Relaxed surfaces of Zr3B3N (R-3m)

Miller indices refer to the conventional cell with roughly a = 3.2 Å, c = 55.7 Å. A slab's termination, or an adsorbate's site, needn't be the most stable one. Unless it was free, the lattice is the bulk crystal's, which may come from another functional.

A (0001) slab (6 B, 2 N and 6 Zr atoms), relaxed in r2SCAN:
14
Lattice="3.2074 0 0 -1.6037 2.7777 0 0 0 30.8662" pbc="T T F"
Zr 0 0 7.544
N 1.604 0.926 8.746
Zr 0 1.852 10.137
B 0 0 11.898
B 1.604 0.926 11.919
Zr 0 1.852 13.666
B 0 0 15.433
B 1.604 0.926 15.433
Zr 0 1.852 17.201
B 0 0 18.947
B 1.604 0.926 18.968
Zr 0 1.852 20.729
N 0 0 22.12
Zr 1.604 0.926 23.322

A (0 1 -1 14) slab (30 B, 10 N and 30 Zr atoms), relaxed in r2SCAN:
70
Lattice="3.2074 0 0 0 22.6422 0 0 0 25.3706" pbc="T T F"
N 0 14.31 7.7
Zr 1.604 15.766 7.725
B 0 10.751 7.784
Zr 1.604 12.613 7.871
B 1.604 6.332 8.005
B 0 1.871 8.14
Zr 0 8.193 8.138
Zr 1.604 3.749 8.307
B 1.604 10.146 8.292
N 1.604 20.334 8.282
Zr 0 18.87 8.379
B 0 5.734 8.538
Zr 0 21.995 8.535
B 1.604 1.287 8.667
B 1.604 9.101 9.899
Zr 0 14.282 10.041
B 0 4.633 10.059
N 1.604 12.702 10.095
Zr 0 11.047 10.187
B 1.604 0.205 10.25
Zr 1.604 6.6 10.418
Zr 0 2.138 10.57
B 0 8.545 10.625
Zr 1.604 17.065 10.596
N 0 18.654 10.577
Zr 1.604 20.345 10.697
B 1.604 4.09 10.796
B 0 22.284 10.965
B 0 7.512 12.169
B 1.604 3.037 12.318
Zr 1.604 12.68 12.392
Zr 1.604 9.455 12.456
N 0 11.13 12.497
B 0 21.222 12.484
Zr 0 4.995 12.607
Zr 1.604 0.533 12.763
B 1.604 6.949 12.887
N 1.604 17.04 12.873
Zr 0 18.715 12.914
Zr 0 15.49 12.979
B 0 2.491 13.053
B 1.604 20.658 13.201
B 1.604 5.886 14.406
B 0 1.438 14.575
Zr 0 7.825 14.674
B 1.604 19.625 14.745
Zr 1.604 3.39 14.801
N 1.604 9.516 14.794
Zr 0 11.106 14.774
Zr 0 21.57 14.953
B 0 5.323 15.12
Zr 1.604 17.124 15.183
B 1.604 0.895 15.312
Zr 1.604 13.889 15.329
N 0 15.468 15.275
B 0 19.069 15.471
B 0 4.241 16.704
Zr 1.604 6.175 16.836
B 1.604 22.436 16.832
Zr 1.604 9.301 16.992
Zr 0 1.779 17.064
N 0 7.836 17.089
B 0 18.024 17.079
B 1.604 3.657 17.23
Zr 1.604 19.977 17.233
B 0 21.838 17.366
Zr 0 15.557 17.499
Zr 0 12.404 17.645
B 1.604 17.419 17.586
N 1.604 13.86 17.671

A (0 1 -1 17) slab (30 B, 10 N and 30 Zr atoms), relaxed in r2SCAN:
70
Lattice="3.2074 0 0 1.6037 24.3392 0 0 0 24.5546" pbc="T T F"
Zr 3.207 8.385 7.434
N 1.604 9.835 7.421
B 3.207 14.007 7.662
Zr 3.207 11.472 7.829
Zr 1.604 15.862 8.012
B 1.604 18.462 7.956
B 1.604 13.378 8.128
B 3.207 22.878 8.187
Zr 3.207 20.306 8.276
Zr 3.207 0.371 8.446
N 1.604 2.065 8.431
B 3.207 17.818 8.431
Zr 3.207 3.523 8.544
B 1.604 22.224 8.639
Zr 1.604 6.365 9.467
N 3.207 7.936 9.527
B 1.604 12.15 9.617
Zr 1.604 9.624 9.827
B 3.207 16.572 9.84
Zr 3.207 14.041 10.11
B 1.604 21.034 10.114
B 3.207 11.526 10.276
Zr 1.604 18.493 10.385
B 1.604 15.96 10.522
Zr 3.207 22.943 10.612
N 3.207 0.254 10.679
Zr 1.604 1.827 10.771
B 3.207 20.408 10.783
Zr 3.207 4.522 11.561
N 1.604 6.105 11.652
B 3.207 10.316 11.683
Zr 3.207 7.785 11.861
B 1.604 14.765 11.937
Zr 1.604 12.231 12.143
B 3.207 19.227 12.206
B 1.604 9.691 12.349
Zr 3.207 16.687 12.411
B 3.207 14.153 12.618
Zr 1.604 21.133 12.694
B 1.604 18.602 12.872
N 3.207 22.813 12.902
Zr 3.207 0.057 12.993
Zr 1.604 2.752 13.784
B 1.604 8.51 13.772
N 3.207 4.325 13.876
Zr 1.604 5.975 13.943
B 3.207 12.958 14.033
Zr 3.207 10.425 14.169
B 1.604 17.392 14.278
B 3.207 7.884 14.44
Zr 1.604 14.877 14.445
B 1.604 12.346 14.715
Zr 3.207 19.295 14.728
B 3.207 16.769 14.937
N 1.604 20.982 15.028
Zr 3.207 22.553 15.087
B 3.207 6.694 15.915
Zr 3.207 1.056 16.011
N 1.604 2.514 16.124
Zr 3.207 4.208 16.109
B 1.604 11.101 16.123
Zr 1.604 8.613 16.279
B 1.604 6.041 16.368
B 3.207 15.541 16.426
Zr 3.207 13.056 16.543
B 3.207 10.456 16.599
Zr 1.604 17.446 16.726
B 1.604 14.911 16.892
N 3.207 19.083 17.133
Zr 1.604 20.533 17.121

A (0 1 -1 11) slab (30 B, 10 N and 30 Zr atoms), relaxed in r2SCAN with the first 28 atoms held:
70
Lattice="3.2074 0 0 1.6037 21.1747 0 0 0 27.24" pbc="T T F"
B 3.207 10.043 11.625
Zr 1.604 12.037 11.662
B 3.207 14.009 11.688
B 1.604 5.628 12.371
Zr 3.207 7.6 12.396
B 1.604 9.593 12.434
Zr 1.604 18.332 13.004
Zr 1.604 3.183 13.142
B 3.207 5.156 13.168
N 3.207 16.795 13.217
N 3.207 1.505 13.277
B 3.207 13.144 13.326
Zr 1.604 15.117 13.352
Zr 3.207 21.143 13.49
B 1.604 8.707 14.06
Zr 3.207 10.701 14.098
B 1.604 12.673 14.124
B 3.207 4.291 14.806
Zr 1.604 6.264 14.832
B 3.207 8.257 14.869
Zr 3.207 16.996 15.439
Zr 3.207 1.847 15.577
B 1.604 3.82 15.603
N 1.604 0.169 15.713
N 1.604 15.459 15.652
B 1.604 11.808 15.762
Zr 3.207 13.781 15.788
Zr 1.604 19.807 15.925
Zr 3.207 10.188 7.63
B 1.604 8.357 7.651
Zr 1.604 20.928 8.147
B 3.207 7.856 8.245
N 3.207 19.462 8.229
N 3.207 4.258 8.307
Zr 1.603 5.927 8.354
Zr 1.603 17.792 8.537
Zr 1.604 2.818 8.57
B 3.207 15.887 8.604
B 1.604 11.361 9.219
B 1.604 15.344 9.171
Zr 3.207 13.408 9.268
B 3.207 6.971 9.954
Zr 1.604 8.955 10.019
B 3.207 10.925 9.993
Zr 3.207 19.675 10.556
Zr 3.207 4.55 10.71
B 1.604 6.503 10.733
N 1.604 18.094 10.731
N 1.604 2.86 10.792
B 1.604 14.486 10.899
Zr 3.208 1.29 10.968
Zr 3.208 16.453 10.965
B 3.208 7.394 16.513
Zr 1.604 9.376 16.481
B 3.207 11.358 16.541
B 1.604 2.906 17.302
Zr 3.208 4.875 17.287
B 1.604 6.961 17.325
B 3.208 2.375 17.909
Zr 1.604 15.52 17.889
Zr 1.604 0.484 17.954
Zr 1.604 12.432 18.134
B 3.208 10.526 18.234
N 3.207 14.089 18.182
Zr 3.207 18.532 18.321
N 1.604 19.99 18.255
B 1.604 10.037 18.835
Zr 3.208 8.195 18.94
B 1.604 6.101 19.011
B 3.207 5.878 19.438
